Relaxed surfaces of Nb19Ge5 (P2/m)

Miller indices refer to the conventional cell with roughly a = 7.3 Å, b = 5.2 Å, c = 11.6 Å, beta = 108.4°. A slab's termination, or an adsorbate's site, needn't be the most stable one. Unless it was free, the lattice is the bulk crystal's, which may come from another functional.

A (11-5) slab (25 Ge and 95 Nb atoms), relaxed in r2SCAN:
120
Lattice="8.9521 0 0 -0.0703 21.8965 0 0 0 24.3355" pbc="T T F"
Nb 0.771 8.323 7.623
Nb 5.326 13.454 7.606
Nb 0.894 1.082 7.716
Nb 5.329 6.251 7.7
Nb 0.862 15.721 7.668
Nb 5.313 20.95 7.703
Nb 8.897 10.852 7.894
Nb 2.096 12.874 7.942
Nb 6.493 1.766 8.033
Nb 2.003 5.575 8.031
Nb 6.507 8.992 7.967
Nb 6.581 16.483 7.987
Ge 8.858 18.365 8.031
Nb 1.961 20.255 8.037
Ge 4.406 3.659 8.135
Ge 8.91 3.686 8.13
Ge 4.427 10.889 8.077
Ge 4.407 18.289 8.087
Nb 3.773 8.062 8.541
Nb 8.305 13.81 8.514
Nb 3.703 15.401 8.45
Nb 3.804 0.829 8.6
Nb 8.233 6.506 8.584
Nb 8.205 21.2 8.584
Nb 6.766 11.833 9.41
Nb 6.702 4.624 9.541
Nb 2.246 9.991 9.521
Nb 2.2 17.356 9.474
Nb 6.683 19.26 9.524
Nb 2.234 2.735 9.572
Nb 3.684 5.536 10.032
Nb 8.153 9.095 10.008
Nb 3.666 12.752 9.998
Nb 5.974 14.608 9.973
Nb 8.207 16.496 9.955
Nb 3.677 20.163 10.027
Nb 8.179 1.837 10.062
Ge 1.492 14.628 10.102
Ge 6.008 0.044 10.181
Ge 1.507 0.071 10.204
Ge 1.472 7.346 10.151
Ge 5.954 7.301 10.169
Nb 0.785 11.872 10.482
Nb 5.266 2.745 10.633
Nb 0.804 4.638 10.619
Nb 5.267 10.015 10.599
Nb 5.22 17.359 10.603
Nb 0.746 19.249 10.573
Nb 8.188 6.407 11.627
Nb 3.711 8.249 11.6
Nb 8.198 13.685 11.602
Nb 3.724 15.538 11.55
Nb 3.75 0.968 11.661
Nb 8.14 21.031 11.681
Nb 0.756 9.211 12.146
Ge 7.476 10.968 12.14
Nb 5.237 12.743 12.09
Nb 0.753 1.925 12.245
Ge 3.007 3.696 12.175
Ge 7.466 3.699 12.196
Nb 5.234 5.456 12.189
Ge 2.983 10.971 12.16
Nb 0.708 16.484 12.159
Nb 2.96 18.282 12.168
Ge 7.436 18.282 12.168
Nb 5.211 20.08 12.177
Nb 6.744 0.982 12.734
Nb 2.278 6.419 12.736
Nb 6.754 8.26 12.709
Nb 2.24 13.699 12.675
Nb 6.731 15.533 12.654
Nb 2.195 21.026 12.785
Nb 0.723 4.652 13.737
Nb 5.186 10.029 13.717
Nb 0.724 11.922 13.703
Nb 0.699 19.205 13.733
Nb 5.173 17.315 13.763
Nb 5.205 2.795 13.854
Ge 4.483 14.596 14.132
Ge 4.497 0.04 14.234
Ge 4.518 7.321 14.184
Ge 0.035 7.367 14.167
Ge -0.019 14.624 14.154
Nb 2.324 1.915 14.337
Nb 6.789 5.573 14.328
Nb 2.305 9.131 14.303
Nb 6.762 12.83 14.273
Nb 2.242 16.401 14.308
Nb 0.016 0.06 14.362
Nb 6.664 20.068 14.381
Nb 3.744 4.677 14.815
Nb 8.24 10.044 14.794
Nb 3.756 11.932 14.764
Nb 8.188 17.304 14.811
Nb 8.176 2.835 14.925
Nb 3.719 19.208 14.862
Nb 2.185 13.838 15.735
Nb 6.637 0.857 15.821
Nb 2.217 6.606 15.794
Nb 6.709 8.162 15.752
Nb 6.666 15.364 15.751
Nb 2.216 21.163 15.885
Ge 1.584 11.008 16.2
Ge 6.032 10.981 16.206
Ge 1.512 18.275 16.249
Ge 1.562 3.778 16.259
Nb 3.987 9.092 16.304
Nb 8.449 12.902 16.303
Nb 3.958 16.309 16.299
Ge 6.013 18.199 16.304
Nb 8.291 20.081 16.348
Nb 3.893 1.793 16.394
Nb 6.045 3.815 16.441
Nb 8.435 5.675 16.369
Nb 0.661 8.416 16.636
Nb 5.095 13.585 16.619
Nb 0.606 15.614 16.632
Nb 0.663 1.213 16.73
Nb 5.218 6.345 16.713
Nb 5.057 20.843 16.668

A (31-3) slab (25 Ge and 95 Nb atoms), relaxed in r2SCAN:
120
Lattice="11.5214 0 0 -2.2792 17.0002 0 0 0 24.3089" pbc="T T F"
Nb 1.227 4.269 7.601
Nb 3.266 8.754 7.645
Nb -1.228 14.494 7.636
Nb 7.875 3.152 7.692
Nb 8.011 10.021 7.654
Nb 3.481 15.614 7.697
Nb -2.183 16.957 7.889
Nb 3.107 0.016 7.968
Nb 8.733 0.134 7.998
Ge 6.881 5.763 8.037
Nb 9.855 5.777 7.987
Nb 4.103 5.902 7.959
Nb 5.435 11.4 7.982
Nb -0.442 11.576 8.005
Ge 3.542 2.816 8.083
Ge -1.116 8.553 8.066
Ge 2.357 11.393 8.056
Ge 5.834 14.172 8.105
Nb 1.249 6.753 8.436
Nb 10.222 2.615 8.527
Nb 8.125 12.379 8.538
Nb 5.799 1.018 8.557
Nb 5.63 8.361 8.552
Nb 1.081 14.007 8.574
Nb 1.154 2.049 9.411
Nb 5.805 3.507 9.496
Nb 8.035 7.848 9.507
Nb 1.191 9.199 9.472
Nb 3.447 13.494 9.518
Nb 8.099 14.845 9.54
Nb 0 4.691 9.975
Nb 2.962 4.749 10.002
Nb 8.61 4.76 9.955
Nb 4.063 10.387 9.99
Nb 9.775 10.462 9.988
Nb -0.491 16.06 10.043
Nb 5.222 16.088 10.009
Ge 8.049 1.886 10.134
Ge 3.448 7.568 10.122
Ge 6.894 10.397 10.137
Ge -1.135 13.273 10.157
Ge 2.335 16.035 10.164
Nb 10.329 0.213 10.509
Nb 3.455 1.6 10.594
Nb 5.702 5.917 10.572
Nb 10.364 7.308 10.586
Nb 1.105 11.57 10.565
Nb 5.749 12.941 10.606
Nb 1.148 6.835 11.542
Nb 5.751 1.199 11.608
Nb 10.377 2.58 11.605
Nb 5.794 8.274 11.61
Nb 8.073 12.544 11.614
Nb 1.185 13.943 11.664
Nb 1.761 3.725 12.104
Ge 4.636 3.774 12.145
Nb 7.467 3.824 12.137
Ge 8.053 6.62 12.144
Nb 8.651 9.425 12.134
Ge 1.14 0.944 12.154
Nb 0 9.444 12.154
Nb 2.87 9.462 12.175
Ge 3.468 12.267 12.165
Nb 4.054 15.063 12.172
Ge 6.886 15.113 12.164
Nb -1.761 15.162 12.205
Nb 10.337 4.944 12.645
Nb 8.049 0.689 12.701
Nb 3.448 6.343 12.695
Nb 5.728 10.613 12.699
Nb 1.145 16.308 12.704
Nb -1.148 12.053 12.767
Nb 10.345 0.287 13.715
Nb 5.773 5.947 13.702
Nb 10.416 7.317 13.744
Nb 1.157 11.579 13.722
Nb 5.819 12.97 13.737
Nb 3.471 1.675 13.8
Ge 9.186 2.853 14.145
Ge 5.751 0.001 14.175
Ge 1.135 5.614 14.152
Ge 4.627 8.491 14.172
Ge 8.074 11.32 14.187
Nb 0.491 2.827 14.266
Nb 6.3 2.799 14.3
Nb 1.746 8.426 14.321
Nb 7.458 8.501 14.319
Nb 8.56 14.138 14.307
Nb 0 14.196 14.334
Nb 2.911 14.128 14.354
Nb 3.422 4.043 14.768
Nb 8.074 5.393 14.791
Nb -1.191 9.689 14.837
Nb 3.487 11.039 14.802
Nb 5.717 15.38 14.813
Nb -1.154 16.838 14.898
Nb 10.44 4.88 15.735
Nb 8.002 0.869 15.752
Nb 3.396 6.508 15.771
Nb 5.891 10.527 15.757
Nb 1.299 16.273 15.782
Nb -1.249 12.135 15.873
Ge 5.688 4.716 16.204
Ge 1.116 10.334 16.243
Ge 7.979 16.072 16.226
Nb 5.067 1.754 16.311
Nb 10.694 1.871 16.341
Nb 0.442 7.311 16.304
Nb 6.086 7.488 16.327
Ge 9.165 7.495 16.253
Nb 7.419 12.985 16.35
Nb 1.666 13.111 16.321
Ge 4.64 13.124 16.272
Nb 2.183 1.931 16.42
Nb 8.04 3.274 16.612
Nb 3.646 15.736 16.617
Nb 1.228 4.393 16.673
Nb 3.511 8.866 16.655
Nb 8.255 10.134 16.664
Nb -1.227 14.618 16.708

A (011) slab (15 Ge and 57 Nb atoms), relaxed in r2SCAN with the first 28 atoms held:
72
Lattice="7.3064 0 0 3.594 12.1071 0 0 0 28.4205" pbc="T T F"
Nb 5.454 1.13 11.667
Nb 6.354 4.102 11.667
Nb 10.006 10.177 11.677
Ge 7.247 11.002 12.067
Nb 4.547 5.795 12.467
Nb 5.446 8.767 12.467
Nb 4.489 11.828 12.457
Ge 7.263 6.562 12.829
Nb 2.716 1.397 13.249
Nb 1.797 4.401 13.226
Nb 2.656 7.401 13.226
Ge 7.285 2.207 13.632
Nb 5.454 0.005 14.047
Nb 4.539 3.031 14.022
Nb 8.13 9.031 13.996
Nb 3.594 9.897 14.405
Nb 6.361 4.656 14.789
Nb 5.446 7.682 14.763
Nb 6.365 10.763 14.815
Ge 3.616 5.48 15.179
Nb 0.938 0.286 15.585
Nb 1.797 3.286 15.585
Nb 8.184 6.29 15.561
Ge 3.638 1.125 15.982
Nb 6.354 1.892 16.344
Nb 9.048 11.027 16.344
Nb 2.699 7.967 16.354
Ge 7.247 8.792 16.744
Ge 3.524 1.173 7.673
Nb 5.58 11.092 7.872
Nb 0.895 1.873 7.988
Nb 4.671 7.873 8.089
Ge 7.304 8.844 8.252
Nb 9.224 6.812 8.549
Nb 2.601 3.545 8.694
Nb 10.071 9.478 8.653
Ge 7.236 4.389 9.04
Nb 5.367 2.323 9.254
Nb 8.119 11.264 9.323
Nb 4.424 5.23 9.438
Nb 7.267 0.045 9.586
Nb 6.356 6.866 10.067
Nb 5.434 9.902 10.075
Nb 2.731 0.832 10.251
Ge 3.607 7.681 10.61
Nb 1.787 5.519 10.832
Nb 0.894 2.497 10.93
Nb 8.206 8.495 10.902
Ge 3.63 3.299 11.334
Nb 4.58 3.619 17.093
Nb 5.417 6.546 17.175
Nb 4.482 9.59 17.173
Ge 7.282 4.377 17.468
Nb 2.681 5.188 17.877
Nb 6.285 11.309 17.913
Nb 1.811 2.172 17.97
Ge 7.296 0.008 18.206
Nb 4.561 0.825 18.722
Nb 8.115 6.836 18.708
Nb 9.047 9.894 18.745
Nb 3.606 7.64 19.253
Nb 6.49 2.485 19.373
Nb 6.351 8.61 19.382
Nb 5.534 5.388 19.49
Ge 3.695 3.282 19.721
Nb 8.377 4.129 20.095
Nb 4.415 10.318 20.174
Nb 1.681 0.886 20.251
Ge 7.172 10.973 20.566
Nb 9.798 11.895 20.718
Nb 2.882 5.712 20.766
Nb 8.872 8.667 20.874

A (012) slab (15 Ge and 57 Nb atoms), relaxed in r2SCAN with the first 27 atoms held:
72
Lattice="7.3064 0 0 3.594 15.0617 0 0 0 26.0795" pbc="T T F"
Nb 8.13 10.813 11.149
Nb 6.354 3.298 11.164
Ge 3.616 7.07 11.171
Nb 5.446 9.292 11.46
Nb 2.716 0.235 11.828
Nb 8.184 7.721 11.786
Nb 3.594 11.509 11.807
Nb 9.048 13.725 12.155
Ge 7.285 0.886 12.444
Nb 4.547 4.658 12.45
Nb 6.365 12.205 12.465
Nb 1.797 3.097 12.739
Ge 7.263 5.274 13.033
Nb 4.539 1.548 13.07
Nb 2.699 9.069 13.06
Nb 5.446 7.484 13.373
Nb 2.656 5.95 13.671
Ge 7.247 9.732 13.687
Nb 4.532 13.515 13.703
Nb 9.048 11.981 14.001
Nb 6.361 2.854 14.304
Nb 4.489 10.396 14.314
Ge 7.232 14.19 14.341
Nb 1.797 1.305 14.635
Ge 3.616 3.517 14.93
Nb 8.13 7.26 14.909
Nb 9.948 14.806 14.924
Nb 8.332 14.218 7.659
Nb 5.657 13.138 7.855
Nb 7.334 0.146 8.077
Nb 7.796 11.351 8.245
Nb 2.559 3.622 8.289
Nb 5.376 2.465 8.426
Nb 2.919 0.676 8.789
Ge 7.259 4.467 8.794
Nb 4.644 8.03 8.864
Nb 1.892 6.834 9.019
Nb 4.414 5.04 9.341
Nb 9.902 12.604 9.299
Ge 7.268 8.831 9.363
Nb 5.476 11.149 9.636
Nb 0.92 1.973 9.904
Nb 2.726 9.41 9.938
Ge 7.268 13.327 10.069
Nb 5.458 0.496 10.194
Nb 6.306 6.422 10.511
Nb 4.51 13.952 10.458
Ge 3.635 2.662 10.651
Nb 1.818 4.899 10.791
Nb 5.446 5.636 15.24
Nb 8.231 4.168 15.547
Nb 3.592 7.938 15.597
Nb 6.283 11.792 15.581
Nb 9.068 10.187 15.941
Ge 3.575 12.409 16.073
Nb 4.48 1.183 16.179
Nb 6.355 8.565 16.31
Nb 5.343 14.53 16.51
Ge 7.277 1.74 16.676
Nb 2.792 5.498 16.823
Nb 8.236 13.102 16.831
Nb 5.351 3.782 17.099
Nb 2.63 2.465 17.34
Ge 7.296 6.092 17.306
Nb 4.424 10.078 17.372
Nb 9.012 8.274 17.673
Nb 4.697 6.859 17.827
Nb 10.192 14.366 17.938
Ge 7.213 10.616 17.966
Nb 5.304 12.624 18.277
Nb 9.825 11.549 18.434
Ge 7.19 15.019 18.402

A (110) slab (15 Ge and 57 Nb atoms), relaxed in r2SCAN:
72
Lattice="8.9521 0 0 -3.0299 11.1547 0 0 0 26.5767" pbc="T T F"
Nb 8.312 2.332 7.521
Nb 3.553 10.784 7.734
Nb 2.099 1.224 7.898
Ge 1.554 3.958 7.907
Ge 5.957 4.035 7.977
Nb 0.634 6.574 7.96
Nb 3.857 5.822 8.165
Nb 5.134 8.539 8.222
Nb -0.604 9.252 8.759
Nb 6.634 6.65 8.91
Nb -2.912 11.122 9.019
Nb 2.152 8.214 9.142
Nb 3.685 2.771 9.155
Ge 4.391 0.007 9.252
Nb 6.748 1.794 9.411
Nb -0.744 4.613 9.48
Nb 0.749 2.608 10.243
Nb 2.242 5.394 10.168
Nb 3.692 9.936 10.43
Nb 5.123 4.396 10.559
Ge -0.042 7.133 10.575
Ge 4.431 7.172 10.59
Nb -2.25 8.938 10.812
Nb 2.251 0.61 10.886
Nb 0.668 9.697 11.544
Nb 5.21 1.43 11.563
Nb 8.201 0.416 11.872
Ge 2.947 3.194 11.936
Ge 7.443 3.204 11.907
Nb 6.697 5.977 11.887
Nb 2.179 7.736 12.247
Nb 0.719 4.947 12.252
Nb 3.702 5.777 12.97
Nb 5.192 8.574 12.978
Nb 0.726 1.983 13.291
Nb -0.782 7.548 13.285
Ge -1.543 10.343 13.288
Nb 2.933 10.343 13.288
Nb 3.705 0.957 13.599
Nb 5.194 3.754 13.606
Nb 6.717 1.795 14.33
Nb -0.774 4.584 14.324
Ge 5.949 6.337 14.641
Nb 2.199 3.553 14.689
Ge 1.454 6.327 14.67
Nb 0.696 9.115 14.705
Nb 3.687 8.101 15.013
Nb 5.198 10.988 15.033
Nb -2.307 8.921 15.691
Nb 2.195 0.593 15.764
Ge -0.013 2.398 16.001
Ge 4.466 2.359 15.986
Nb 3.773 5.135 16.017
Nb 2.175 10.75 16.146
Nb -0.805 6.922 16.333
Nb 6.655 4.137 16.409
Nb 0.688 4.918 17.097
Nb 2.148 7.737 17.166
Ge 4.506 9.524 17.325
Nb 6.745 1.317 17.435
Nb 5.212 6.76 17.422
Nb -0.173 9.564 17.557
Nb 2.262 2.881 17.667
Nb 0.548 0.279 17.817
Nb 3.762 0.992 18.355
Nb 5.039 3.709 18.412
Nb -0.69 2.957 18.617
Ge 2.939 5.496 18.6
Ge 7.343 5.572 18.67
Nb -2.155 8.307 18.679
Nb 2.314 9.901 18.843
Nb 0.584 7.199 19.056

A (102) slab (15 Ge and 57 Nb atoms), relaxed in r2SCAN with the first 28 atoms held:
72
Lattice="5.1728 0 0 0 21.3457 0 0 0 26.978" pbc="T T F"
Ge 2.586 3.136 11.507
Nb 1.282 13.809 11.507
Nb 3.891 13.809 11.507
Nb 0 1.888 11.876
Nb 2.586 5.972 12.137
Ge 0 11.314 12.094
Nb 2.586 16.624 12.142
Nb 0 20.736 12.484
Nb 1.27 8.811 12.742
Nb 3.903 8.811 12.742
Ge 2.586 19.448 12.767
Nb 0 18.201 13.04
Nb 2.586 0.913 13.402
Nb 0 6.273 13.38
Nb 2.586 11.632 13.358
Nb 0 15.69 13.72
Nb 1.27 3.734 14.018
Nb 3.903 3.734 14.018
Ge 2.586 14.443 13.993
Nb 0 13.155 14.276
Nb 2.586 6.573 14.623
Nb 2.586 17.267 14.618
Ge 0 1.231 14.666
Nb 0 10.657 14.884
Ge 2.586 9.409 15.253
Nb 1.282 20.082 15.253
Nb 3.891 20.082 15.253
Nb 0 8.16 15.623
Nb 0 19.453 7.705
Ge 2.586 18.191 7.929
Nb 0 17.017 8.256
Nb 2.586 20.908 8.372
Nb 2.586 10.43 8.497
Nb 0 14.504 8.85
Ge 2.586 13.169 9.036
Nb 1.359 2.53 9.145
Nb 3.814 2.53 9.145
Nb 0 11.905 9.402
Nb 2.586 15.935 9.478
Nb 2.586 5.133 9.631
Nb 0 21.343 9.551
Nb 0 9.479 10.027
Ge 2.586 8.176 10.228
Nb 1.29 18.781 10.335
Nb 3.883 18.781 10.335
Nb 0 6.897 10.6
Nb 2.586 0.28 10.859
Nb 2.586 10.995 10.852
Ge 0 16.294 10.954
Nb 0 4.406 11.072
Ge 0 17.584 15.811
Nb 2.586 1.533 15.942
Nb 2.586 12.246 15.864
Nb 0 5.673 16.234
Ge 2.586 4.361 16.43
Nb 1.335 15.048 16.401
Nb 3.837 15.048 16.401
Nb 0 3.102 16.718
Nb 2.586 17.943 17.074
Nb 2.586 7.266 17.348
Nb 0 12.57 17.33
Nb 0 0.586 17.451
Nb 1.329 9.991 17.634
Nb 3.843 9.991 17.634
Ge 2.586 20.697 17.694
Nb 0 19.38 17.821
Nb 2.586 12.814 18.253
Nb 2.586 2.363 18.445
Ge 0 7.529 18.366
Nb 1.335 5.014 18.822
Nb 3.838 5.014 18.822
Ge 0 2.66 19.372

A (10-3) slab (15 Ge and 57 Nb atoms), relaxed in r2SCAN with the first 28 atoms held:
72
Lattice="5.1728 0 0 0 21.2442 0 0 0 25.8211" pbc="T T F"
Nb 2.586 6.213 10.902
Ge 0 7.477 11.217
Nb 1.27 18.075 11.155
Nb 3.903 18.075 11.155
Nb 2.586 8.706 11.512
Nb 0 4.685 11.812
Nb 0 15.215 11.812
Ge 2.586 20.572 11.812
Nb 2.586 11.194 12.112
Ge 0 12.423 12.407
Nb 1.27 1.825 12.469
Nb 3.903 1.825 12.469
Nb 2.586 13.687 12.723
Ge 2.586 4.328 13.081
Nb 0 9.658 13.08
Nb 0 20.309 13.088
Nb 2.586 16.204 13.373
Nb 1.282 6.819 13.694
Nb 3.891 6.819 13.694
Nb 0 17.441 13.694
Nb 2.586 18.679 14.016
Nb 0 3.98 14.309
Ge 2.586 9.31 14.308
Nb 0 14.573 14.301
Nb 2.586 21.195 14.666
Nb 1.27 11.814 14.92
Nb 3.903 11.814 14.92
Ge 0 1.216 14.982
Nb 1.353 3.251 7.638
Nb 3.82 3.251 7.638
Ge 0 13.814 7.609
Nb 2.586 14.77 7.988
Nb 0 0.402 8.134
Nb 0 11.143 8.142
Ge 2.586 5.704 8.15
Nb 2.586 17.326 8.472
Ge 0 18.721 8.633
Nb 1.23 8.142 8.795
Nb 3.942 8.142 8.795
Nb 0 5.452 9.147
Nb 2.586 19.901 9.103
Nb 0 15.971 9.178
Ge 2.586 10.572 9.359
Nb 2.586 1.172 9.527
Nb 0 2.496 9.939
Nb 1.298 13.046 9.944
Nb 3.875 13.046 9.944
Nb 2.586 3.722 10.272
Nb 0 10.269 10.5
Nb 0 20.846 10.502
Ge 2.586 15.589 10.6
Nb 2.586 2.462 15.202
Ge 2.586 14.287 15.453
Nb 0 8.99 15.596
Nb 0 19.646 15.625
Nb 2.586 4.922 15.919
Ge 0 6.153 16.162
Nb 1.284 16.778 16.233
Nb 3.889 16.778 16.233
Nb 2.586 7.531 16.404
Ge 2.586 19.288 16.807
Nb 0 13.924 16.919
Nb 0 3.175 16.953
Nb 2.586 9.99 17.045
Nb 1.249 0.529 17.336
Nb 3.924 0.529 17.336
Nb 0 11.22 17.603
Nb 2.586 12.571 17.621
Ge 2.586 2.888 17.861
Nb 0 8.637 18.013
Nb 2.586 14.978 18.039
Nb 0 18.902 17.975

A (11-1) slab (15 Ge and 57 Nb atoms), relaxed in r2SCAN with the first 30 atoms held:
72
Lattice="8.9521 0 0 2.9333 11.1417 0 0 0 26.8848" pbc="T T F"
Nb 2.261 1.239 11.199
Ge 2.969 4.016 11.182
Ge 7.44 3.99 11.183
Nb 3.711 6.787 11.191
Nb 5.185 2.212 11.538
Nb 9.661 10.542 11.541
Nb 8.188 1.387 12.216
Nb 3.711 9.717 12.219
Nb 5.186 5.142 12.566
Ge 5.927 7.912 12.575
Ge 10.409 7.938 12.574
Nb 6.635 10.689 12.558
Nb 9.675 3.405 12.905
Nb 8.171 6.163 12.925
Nb 3.718 2.598 13.575
Nb 2.21 5.377 13.603
Nb 8.131 9.116 13.934
Ge 1.487 0.787 13.952
Nb 5.963 0.787 13.952
Nb 6.729 3.6 13.971
Nb 3.697 7.338 14.302
Nb 11.142 10.118 14.33
Nb 6.689 6.553 14.98
Nb 5.185 9.311 15
Nb 8.225 2.026 15.347
Ge 4.451 4.777 15.331
Ge 8.932 4.803 15.33
Nb 9.674 7.573 15.339
Nb 3.738 0.187 15.689
Nb 2.196 2.999 15.686
Nb 8.518 1.3 7.53
Nb 3.607 9.624 7.66
Nb 2.261 0.391 8.151
Nb 6.775 8.881 8.23
Ge 4.511 7.162 8.545
Ge 8.981 7.221 8.536
Nb 9.661 10.166 8.523
Nb 8.1 4.56 8.582
Nb 2.395 5.329 8.812
Nb 3.709 2.592 8.927
Nb 6.789 1.864 9.34
Nb 5.13 4.526 9.515
Nb 9.709 2.898 9.688
Nb 2.2 8.346 9.747
Nb 0.03 0.017 9.886
Ge 7.418 11.135 9.865
Nb 6.702 6.51 10.124
Nb 5.248 9.3 10.184
Nb 9.692 5.718 10.789
Nb 8.132 8.57 10.844
Nb 5.163 2.2 16.374
Nb 9.649 10.513 16.411
Nb 2.272 5.939 16.63
Ge 2.95 8.719 16.631
Ge 7.432 8.745 16.636
Nb 0.785 0.362 16.747
Nb 6.694 4.179 17.046
Nb 5.14 7.004 17.074
Nb 9.579 3.444 17.815
Nb 8.173 6.237 17.792
Ge 7.467 1.574 17.951
Nb 5.207 9.765 18.023
Nb 3.721 4.35 18.095
Nb 2.959 1.565 18.271
Nb 9.722 8.274 18.341
Nb 7.926 10.989 18.404
Nb 11.33 10.172 18.887
Nb 3.47 7.481 19.079
Nb 5.504 2.847 19.228
Ge 1.492 5.629 19.182
Nb 6.743 8.156 19.233
Ge 5.792 5.619 19.343

A (011) slab (30 Ge and 114 Nb atoms), relaxed in r2SCAN:
144
Lattice="12.6293 0 0 -4.1585 14.0086 0 0 0 28.8106" pbc="T T F"
Ge 0.049 3.99 7.672
Nb 10.14 4.812 7.86
Nb 8.098 11.786 7.932
Nb -0.017 6.704 7.99
Nb -2.022 13.882 8.049
Nb 6.805 4.762 8.091
Nb 4.75 11.763 8.096
Ge 6.379 9.502 8.239
Ge 8.483 2.519 8.258
Nb 7.079 0.115 8.564
Nb 7.795 7.047 8.633
Nb 4.99 7.11 8.564
Nb 9.879 0.044 8.653
Nb 2.06 5.544 8.707
Nb 0.006 12.607 8.721
Ge 4.229 1.366 9.091
Ge 2.101 8.338 9.073
Nb 1.684 2.518 9.225
Nb 11.038 2.426 9.31
Nb -0.411 9.534 9.336
Nb 8.875 9.394 9.424
Nb 2.092 11.26 9.435
Nb 0.047 0.022 9.532
Nb 4.19 4.274 9.458
Nb -2.038 7.047 9.569
Nb 6.328 2.888 10.089
Nb 8.969 4.611 10.073
Nb 4.219 9.887 10.082
Nb -2.533 11.587 10.092
Nb 6.887 11.596 10.064
Nb -0.508 4.619 10.256
Ge 6.329 5.741 10.618
Ge 4.238 12.739 10.614
Nb 3.717 6.87 10.846
Nb 8.41 1.557 10.907
Nb 0.571 6.857 10.941
Nb 6.316 8.563 10.897
Nb -1.49 13.864 10.922
Nb 1.651 13.872 10.85
Ge 2.108 4.477 11.348
Ge 0.046 11.502 11.356
Nb 10.568 0.301 11.625
Nb 0.566 2.079 11.619
Nb 8.477 7.321 11.631
Nb -1.493 9.087 11.624
Nb 3.63 2.107 11.723
Nb 1.539 9.118 11.712
Ge 10.531 3.158 12.089
Ge 8.478 10.191 12.077
Nb 10.528 6.045 12.444
Nb 8.477 13.079 12.424
Nb 4.756 4.307 12.451
Nb 7.903 4.255 12.471
Nb 2.684 11.318 12.453
Nb 5.828 11.271 12.468
Ge 6.281 1.926 12.826
Ge 4.2 8.932 12.822
Nb 2.643 6.59 13.237
Nb 5.782 6.566 13.248
Nb -2.058 11.816 13.249
Nb 0.571 13.6 13.24
Nb 0.012 4.802 13.263
Nb 3.697 13.57 13.255
Ge 2.108 0.651 13.646
Ge 0.03 7.652 13.653
Nb -0.493 1.766 14.025
Nb 8.899 1.777 13.999
Nb 2.1 3.499 14.022
Nb -2.574 8.769 14.028
Nb 6.818 8.784 13.981
Nb 0.022 10.51 14.018
Nb 8.431 6.375 14.405
Nb 6.352 13.38 14.405
Nb 4.211 2.24 14.792
Nb 6.807 3.982 14.782
Nb 10.045 3.967 14.83
Nb 2.133 9.252 14.789
Nb 4.727 10.985 14.786
Nb 7.964 10.974 14.811
Ge 4.203 5.099 15.158
Ge 2.125 12.1 15.165
Nb 4.221 7.949 15.548
Nb 6.291 0.935 15.562
Nb -1.548 6.185 15.562
Nb 1.59 6.161 15.574
Nb -3.622 13.189 15.555
Nb -0.496 13.159 15.57
Ge 0.034 3.819 15.989
Ge -2.047 10.825 15.985
Nb 11.035 1.48 16.342
Nb 8.96 8.496 16.34
Nb 1.55 1.432 16.358
Nb 6.335 6.705 16.366
Nb -0.523 8.444 16.36
Nb 4.227 13.681 16.386
Ge 8.385 2.56 16.733
Ge 6.332 9.593 16.722
Nb 2.694 3.633 17.099
Nb 0.603 10.643 17.088
Nb 5.727 3.664 17.186
Nb 8.386 5.43 17.179
Nb 3.667 10.672 17.192
Nb 6.295 12.45 17.186
Ge 4.187 1.249 17.454
Ge 2.125 8.274 17.462
Nb 10.546 4.188 17.914
Nb 3.663 5.894 17.87
Nb 8.452 11.194 17.903
Nb 1.565 12.895 17.889
Nb 0.516 5.881 17.965
Nb -1.576 12.887 17.96
Ge -0.004 0.012 18.196
Ge 10.534 7.009 18.193
Nb 4.741 8.132 18.555
Nb 6.766 1.164 18.719
Nb 9.976 1.154 18.746
Nb 0.014 2.864 18.728
Nb 7.894 8.14 18.737
Nb -2.095 9.863 18.722
Nb 6.271 5.704 19.242
Nb 4.186 12.729 19.279
Nb 2.142 1.49 19.375
Nb 7.988 3.357 19.386
Nb 0.043 8.477 19.353
Nb 4.645 3.217 19.475
Nb 5.825 10.325 19.501
Nb 2.549 10.233 19.585
Ge 2.133 4.412 19.738
Ge 0.004 11.385 19.72
Nb 4.227 0.144 20.09
Nb 2.173 7.207 20.103
Nb -0.757 5.64 20.247
Nb 9.068 5.703 20.177
Nb -2.845 12.636 20.246
Nb 6.983 12.706 20.158
Ge 10.484 3.249 20.572
Ge 8.38 10.232 20.553
Nb 12.112 0.988 20.714
Nb 10.058 7.989 20.719
Nb 4.251 6.047 20.821
Nb 2.097 12.877 20.762
Nb 8.764 0.965 20.878
Nb 6.723 7.938 20.951
Ge 4.184 8.761 21.139
